Relaxed structures from a DFT study of these cases:
- interstitial Y in Al2Y (Fd-3m)
- Y on Al's site paired with interstitial Al in Al2Y (Fd-3m)
- Al on Y's site in Al2Y (Fd-3m)
- Y vacancy in Al2Y (Fd-3m)
- Al vacancy in Al2Y (Fd-3m)
- Y on Al's site in Al2Y (Fd-3m)

They can include metastable forms and reference structures, such as a clean host or a free molecule. Learned potentials proposed many of the starting structures, and made any amorphous part.

A periodic cell (Al65Y31), relaxed in r2SCAN:
96
Lattice="7.8549 7.8549 7.8549 -7.8549 7.8549 7.8549 7.8549 -7.8549 7.8549" pbc="T T T"
Y 0.097 0.095 0.096
Al 2.941 -2.937 2.94
Al -2.936 2.94 2.94
Y 3.831 0.097 3.829
Y 0.096 3.832 3.832
Al 4.894 -2.922 4.893
Al 0.961 0.961 4.927
Al 2.967 2.967 4.927
Al -2.921 4.892 4.893
Al 4.932 4.93 4.93
Y 5.915 -5.881 5.914
Y 1.954 -1.941 5.868
Y -1.94 1.952 5.868
Y 5.869 1.974 5.868
Y -5.879 5.914 5.914
Y 1.976 5.868 5.868
Al 4.894 -0.966 6.849
Al -0.964 4.892 6.849
Al 6.853 -2.925 6.852
Al 2.941 0.986 6.864
Al 0.988 2.94 6.864
Al 6.89 4.933 6.889
Al -2.923 6.851 6.851
Al 4.934 6.889 6.889
Y 7.843 0.02 7.841
Y 0.021 7.841 7.841
Y 3.942 3.94 7.875
Al 6.856 -4.889 8.816
Al 8.817 -2.929 8.816
Al 2.945 -0.983 8.829
Al 4.911 0.983 8.829
Al -0.981 2.944 8.829
Al 6.874 2.953 8.838
Al 0.984 4.909 8.829
Al 8.843 4.917 8.842
Al -4.887 6.854 8.815
Al 2.954 6.872 8.838
Al -2.926 8.815 8.815
Al 4.919 8.841 8.842
Al 9.813 -5.886 9.816
Y 5.915 -1.987 9.808
Y 1.965 1.963 9.818
Y 9.819 1.963 9.818
Y -1.986 5.914 9.808
Y 5.915 5.914 9.829
Y 1.965 9.818 9.818
Al 2.954 -2.946 10.799
Al 10.822 -2.928 10.822
Al 0.984 -0.983 10.808
Al 8.843 -0.991 10.795
Al -0.981 0.983 10.808
Al 6.873 0.974 10.799
Al 4.911 2.944 10.808
Al -2.944 2.953 10.799
Al 2.945 4.909 10.808
Al 0.975 6.872 10.799
Al 8.816 6.854 10.821
Al -0.99 8.841 10.795
Al 6.856 8.815 10.821
Al -2.926 10.821 10.821
Y 3.942 -0.014 11.761
Y 11.796 0.02 11.795
Y -0.012 3.94 11.762
Y 7.843 3.906 11.795
Y 3.908 7.841 11.795
Y 0.021 11.795 11.795
Al 6.89 -1.006 12.748
Al -1.005 6.889 12.747
Al 0.988 0.987 12.773
Al 8.839 0.974 12.764
Al 2.941 2.94 12.773
Al 10.8 2.953 12.764
Al 4.894 4.892 12.788
Al 6.853 6.851 12.785
Al 0.975 8.838 12.764
Al 2.954 10.799 12.764
Y 5.869 1.952 13.769
Y 1.954 5.867 13.769
Al 2.968 0.96 14.709
Al 10.809 0.983 14.727
Al 8.83 2.944 14.727
Al 0.962 2.966 14.71
Al 6.85 4.892 14.744
Al 4.894 6.849 14.744
Al 2.945 8.828 14.727
Al 0.984 10.808 14.727
Y 11.763 3.94 15.696
Y 7.843 7.841 15.73
Y 3.941 11.761 15.696
Y 3.833 3.831 15.806
Al 6.865 2.94 16.696
Al 8.83 4.909 16.693
Al 2.941 6.864 16.697
Al 4.911 8.828 16.693
Y 5.869 5.868 17.684
Al 6.891 6.889 20.643

A periodic cell (Al63Y33), relaxed in r2SCAN:
96
Lattice="7.8549 7.8549 7.8549 -7.8549 7.8549 7.8549 7.8549 -7.8549 7.8549" pbc="T T T"
Y 0.005 -0.007 0.004
Y 1.931 1.898 1.93
Al 2.946 -2.946 2.945
Y 3.925 -0.003 3.924
Y -0.065 3.894 3.96
Al 4.903 -2.94 4.902
Al 0.96 0.955 4.929
Al -2.953 4.907 4.913
Al 2.951 2.866 4.989
Al 4.989 4.904 4.988
Y 5.887 -5.885 5.886
Y 1.967 -1.967 5.889
Y 5.917 1.938 5.916
Y -1.97 1.968 5.886
Y -5.888 5.888 5.889
Y 1.931 5.924 5.956
Al 6.864 -2.95 6.863
Al 4.904 -0.988 6.873
Al 2.941 0.972 6.883
Al 0.96 2.925 6.9
Al -0.993 4.909 6.884
Al 6.883 4.914 6.883
Al -2.947 6.872 6.873
Al 4.93 6.895 6.9
Y 7.83 0.025 7.83
Y 3.925 -3.924 7.857
Y 0.007 -0.005 7.859
Y -3.93 3.93 7.857
Y 3.925 3.931 7.858
Y 0.005 7.85 7.861
Al 6.846 -4.931 8.816
Al 8.758 -2.941 8.757
Al 2.952 -0.989 8.844
Al 4.904 0.982 8.843
Al -0.981 2.947 8.838
Al 6.873 2.952 8.843
Al 0.978 4.912 8.845
Al 8.844 4.904 8.844
Al -4.911 6.865 8.832
Al 2.944 6.877 8.845
Al -2.925 8.81 8.815
Al 4.908 8.837 8.838
Y 5.889 -1.967 9.822
Y 1.967 1.966 9.821
Y 9.822 1.967 9.822
Y -1.966 5.888 9.821
Y 5.889 5.888 9.821
Y 1.967 9.821 9.821
Al 2.946 -2.946 10.8
Y 10.801 -2.946 10.8
Al 0.99 -0.978 10.798
Al 8.758 -0.902 10.795
Al -0.97 0.993 10.8
Al 6.864 0.992 10.805
Al -2.941 2.954 10.803
Al 4.903 2.952 10.795
Al 2.946 4.909 10.8
Al 0.989 6.866 10.806
Al 8.833 6.865 10.798
Al -0.972 8.827 10.796
Al 6.862 8.825 10.8
Al -2.866 10.721 10.805
Al 4.902 10.796 10.803
Y 3.925 -0.002 11.779
Y 11.816 0.065 11.815
Y 0.003 3.93 11.779
Y 7.858 3.93 11.779
Y 3.925 7.853 11.779
Al 6.846 -0.962 12.786
Al 0.984 0.982 12.763
Al 8.817 1.009 12.786
Al 2.948 2.941 12.756
Al 10.803 2.954 12.768
Al 4.914 4.907 12.756
Al -0.981 6.867 12.758
Al 6.873 6.872 12.763
Al 0.988 8.837 12.758
Al 2.94 10.807 12.757
Y 5.887 1.968 13.739
Y 1.968 5.888 13.743
Al 2.946 0.971 14.717
Al 10.801 0.993 14.739
Al 0.962 2.924 14.701
Al 8.839 2.947 14.728
Al 6.885 4.909 14.716
Al 4.932 6.893 14.701
Al 2.951 8.847 14.718
Al 0.988 10.806 14.728
Y 3.961 3.894 15.644
Al 2.941 6.952 16.612
Al 6.901 2.925 16.67
Al 8.845 4.912 16.687
Al 4.932 8.864 16.671
Y 5.957 5.924 17.64
Y 7.858 3.931 19.634
Al 6.901 6.895 20.639

A periodic cell (Al64Y33), relaxed in r2SCAN:
97
Lattice="7.8549 7.8549 7.8549 -7.8549 7.8549 7.8549 7.8549 -7.8549 7.8549" pbc="T T T"
Y 1.678 1.806 1.841
Y -0.053 3.893 3.957
Y 3.809 -0.319 4.057
Al 4.923 -3.01 4.927
Al 0.922 0.916 4.933
Al -2.917 4.905 4.909
Al 2.833 2.861 5.038
Al 4.995 5.022 5.037
Y -5.839 5.911 5.924
Y 1.929 5.926 5.956
Al 4.925 -0.997 6.9
Al 2.927 0.953 6.889
Al 0.935 2.912 6.921
Al -0.989 4.908 6.886
Al -2.95 6.843 6.853
Al 4.943 6.919 6.921
Y 0.02 0.021 7.845
Y 3.924 3.931 7.847
Y 7.835 7.835 7.845
Y 3.933 -3.932 7.857
Y -3.923 3.923 7.857
Y 0.012 7.843 7.863
Al 6.802 -4.914 8.803
Al 8.762 -2.938 8.766
Al 2.973 -0.978 8.845
Al 4.913 0.989 8.822
Al 6.866 2.942 8.822
Al -0.982 2.97 8.846
Al 0.98 4.917 8.85
Al 8.833 4.882 8.845
Al -4.933 6.829 8.838
Al 2.938 6.875 8.85
Al 4.886 8.837 8.846
Y 5.897 -1.961 9.82
Y 1.977 1.975 9.819
Y 9.816 1.958 9.82
Y -1.965 5.88 9.825
Y 5.881 5.878 9.819
Y 1.975 9.82 9.825
Al 3.019 -2.924 10.789
Al 1.043 -0.93 10.802
Al 8.789 -0.934 10.802
Al 6.873 0.982 10.79
Al -0.945 1.052 10.816
Al -2.941 2.943 10.803
Al 4.902 2.954 10.789
Al 10.779 4.836 10.789
Al 2.942 4.913 10.806
Al 8.786 6.812 10.802
Al 0.971 6.884 10.806
Al 6.803 8.8 10.816
Al -1.049 8.904 10.784
Al -3.721 9.949 10.792
Al 4.912 10.796 10.803
Y 3.935 0.008 11.782
Y 0.009 3.943 11.781
Y 7.847 3.92 11.782
Y 3.912 7.846 11.781
Y 0.32 11.901 11.912
Al 6.859 -0.966 12.775
Al 0.999 1.006 12.768
Al 8.821 0.996 12.775
Al 10.805 2.917 12.764
Al 2.956 2.956 12.775
Al 4.899 4.899 12.775
Al -0.993 6.88 12.76
Al 6.849 6.856 12.768
Al 0.975 8.848 12.76
Al 3.01 10.787 12.782
Y -2.001 9.856 13.621
Y -1.964 1.975 13.743
Y 5.886 1.969 13.718
Y 5.88 9.82 13.743
Y 9.799 5.839 13.779
Y 1.969 5.886 13.759
Al 2.939 0.962 14.711
Al 10.802 0.989 14.74
Al 0.958 2.944 14.688
Al 8.867 2.95 14.708
Al -0.982 4.913 14.721
Al 6.893 4.916 14.711
Al 4.911 6.897 14.688
Al 2.942 8.837 14.721
Al -0.952 12.783 14.744
Al 0.998 10.785 14.755
Y -0.039 7.894 15.662
Y 3.994 3.861 15.751
Al 4.973 0.887 16.559
Al 6.968 2.882 16.558
Al 2.939 6.947 16.621
Al 8.881 4.934 16.693
Al 4.914 8.908 16.658
Y 6.049 6.177 17.551
Al 5.762 3.721 18.645
Y 3.009 4.847 18.642
Y 3.962 7.908 19.667
Al 6.94 6.932 20.643
